Relaxed structures: Fm-3m VN(100) on P63/mmc ScTe(10-11)

7 cells of VN(100) on 1 of ScTe(10-11), with [001] along [1-210]; the film is strained by +0.5% and −1.2% in the plane and +0.4% along its normal. The learned potential PET-MAD placed the film on the substrate, for up to three pairs of terminations. DFT then relaxed up to 6 Å on each side of the interface, with the rest of the substrate held and the rest of the film rigid, and the same atoms of each slab alone.

The strained slab of Fm-3m VN(100) alone (42 N and 42 V atoms), relaxed in r2SCAN+rVV10:
84
Lattice="4.1222 0 0 -2.0611 14.175 0 0 0 24" pbc="T T F"
N 0.261 0.13 6.746
N 2.302 2.155 6.781
N 0.249 4.178 6.758
N 2.294 6.224 6.801
N 0.212 8.235 6.812
N 2.294 10.275 6.776
N 0.231 12.281 6.786
V 2.382 0.115 7.044
V 0.216 2.142 7.025
V 2.353 4.203 7.048
V 2.269 12.295 7.039
V 0.205 6.179 7.052
V 2.238 8.293 7.065
V 0.269 10.25 7.068
V 0.039 0.133 8.839
V 2.315 2.125 8.871
N 0.225 2.175 8.944
V 0.058 4.244 8.859
V 2.412 6.085 8.878
V 0.315 8.315 8.919
V 2.167 10.184 8.895
V 0.281 12.372 8.889
N 2.143 0.157 8.963
N 2.163 4.12 8.962
N 0.313 6.252 8.959
N 2.35 8.164 8.965
N 0.137 10.326 8.973
N 2.306 12.264 8.95
N 0.216 0.126 10.959
N 2.411 2.148 10.957
N 0.194 4.201 10.961
N 2.344 6.147 10.964
V 0.33 6.28 11.046
V 2.148 8.136 11.04
N 0.135 8.297 10.983
N 2.172 10.217 10.972
N 0.318 12.358 10.966
V 2.249 0.188 11.063
V 0.409 2.17 11.075
V 2.219 4.104 11.053
V 0.054 10.402 11.058
V -1.683 12.21 11.063
V 0.187 0.14 13.022
N 2.248 0.14 13.022
N 0.187 2.164 13.022
V 2.248 2.164 13.022
V 0.187 4.19 13.022
N 2.248 4.19 13.022
N 0.187 6.215 13.022
V 2.248 6.215 13.022
V 0.187 8.239 13.022
N 2.248 8.239 13.022
N 0.187 10.264 13.022
V 2.248 10.264 13.022
V 0.187 12.29 13.022
N 2.248 12.29 13.022
N 0.195 0.135 15.058
N 2.257 2.16 15.058
N 0.195 4.185 15.058
N 2.256 6.21 15.058
N 0.195 8.235 15.058
N 2.257 10.26 15.058
N 0.195 12.285 15.058
V 2.256 0.134 15.173
V 0.195 2.159 15.173
V 2.256 4.184 15.173
V 0.195 6.209 15.173
V 2.256 8.234 15.173
V 0.195 10.259 15.173
V 2.256 12.284 15.173
V 0.183 0.14 16.976
V 2.244 2.165 16.976
V 0.183 4.19 16.976
V 2.244 6.215 16.976
V 0.183 8.24 16.976
V 2.244 10.265 16.976
V 0.183 12.29 16.976
N 2.249 0.141 17.228
N 0.188 2.166 17.228
N 2.249 4.191 17.228
N 0.188 6.216 17.228
N 2.249 8.241 17.228
N 0.188 10.266 17.228
N 2.249 12.291 17.228

The interface (42 N, 16 Sc, 16 Te and 42 V atoms), relaxed in r2SCAN+rVV10:
116
Lattice="4.1222 0 0 -2.0611 14.175 0 0 0 40.32" pbc="T T F"
Te 2.059 6.623 6.999
Sc -0.003 8.53 7.968
Te 2.06 10.638 8.149
Sc 2.062 2.087 8.477
Sc -0.004 5.097 8.5
Sc -0.002 12.341 9.342
Te 0 0.306 9.677
Te 2.06 4.09 10.333
Te -0.001 7.485 10.536
Sc 2.06 9.598 10.952
Sc 0 2.568 11.679
Te -0.002 11.418 11.937
Sc 2.06 6.2 12.209
Sc 2.061 13.361 12.628
Te 2.061 1.221 13.328
Te 0 4.84 13.616
Te 2.061 8.459 13.904
Sc 0 10.494 14.604
Sc 2.062 3.507 15.127
Te 2.062 12.427 15.325
Sc 0 7.115 15.523
Sc 2.062 0.041 16.314
Te 0.001 2.084 16.764
Te 2.062 5.686 16.931
Te -0.002 9.44 17.378
Sc 2.063 11.526 17.979
Sc 0.002 4.441 18.516
Sc 2.058 7.81 18.734
Te 0.002 13.167 19.174
Sc 0.003 1.069 19.453
Te 2.066 3.106 20.133
Te -0.004 6.653 20.312
N -0.048 12.104 22.845
N 2.037 14.086 22.77
N 2.008 1.872 22.921
N -0.033 3.967 22.939
N 2.046 10.13 22.86
N 2.041 6.061 22.978
N -0.014 8.15 22.978
V -0.08 1.851 23.116
V 2.057 3.83 23.052
V -0.052 6.174 23.078
V 1.976 12.118 23.126
V 0.015 14.049 23.127
V 2.057 8.182 23.163
V 0.011 10.165 23.163
V 2.133 2.085 24.939
V -0.127 3.991 24.888
V 2.155 6.038 24.927
V 1.975 14.152 24.945
N 0.033 1.978 25.037
V -0.132 7.914 24.994
V 2.021 10.098 25
V 0.032 12.09 24.957
N 2.074 12.123 25.044
N -0.062 14.152 25.038
N 1.974 4.051 25.062
N 0.05 5.964 25.087
N 1.971 8.063 25.076
N -0.037 10.039 25.063
N 1.934 14.162 27.048
N 2.027 1.983 27.078
N -0.132 3.946 27.077
N 2.12 6.056 27.099
N 0.021 8 27.093
V 2.121 8.113 27.135
N 2.016 10.137 27.084
N 0.035 12.084 27.065
V 0.007 1.978 27.161
V 1.868 4.061 27.182
V 0.122 5.883 27.18
V -0.08 10.031 27.171
V 2.147 12.202 27.196
V -0.184 14.09 27.181
N -0.022 1.979 29.136
V 2.039 1.979 29.136
V -0.022 4.004 29.136
N 2.039 4.004 29.136
N -0.022 6.029 29.136
V 2.039 6.029 29.136
V -0.022 8.054 29.136
N 2.039 8.054 29.136
N -0.022 10.079 29.136
V 2.039 10.079 29.136
V -0.022 12.104 29.136
N 2.039 12.104 29.136
N -0.022 14.129 29.136
V 2.039 14.129 29.136
N 2.048 1.974 31.172
N -0.013 3.999 31.172
N 2.048 6.024 31.172
N -0.013 8.049 31.172
N 2.048 10.074 31.172
N -0.013 12.099 31.172
N 2.048 14.124 31.172
V -0.013 1.973 31.288
V 2.048 3.998 31.288
V -0.013 6.023 31.288
V 2.048 8.048 31.288
V -0.013 10.073 31.288
V 2.048 12.098 31.288
V -0.013 14.123 31.288
V 2.035 1.98 33.09
V -0.026 4.005 33.09
V 2.035 6.03 33.09
V -0.026 8.055 33.09
V 2.035 10.08 33.09
V -0.026 12.105 33.09
V 2.035 14.13 33.09
N -0.021 1.98 33.342
N 2.04 4.005 33.342
N -0.021 6.03 33.342
N 2.04 8.055 33.342
N -0.021 10.08 33.342
N 2.04 12.105 33.342
N -0.021 14.13 33.342
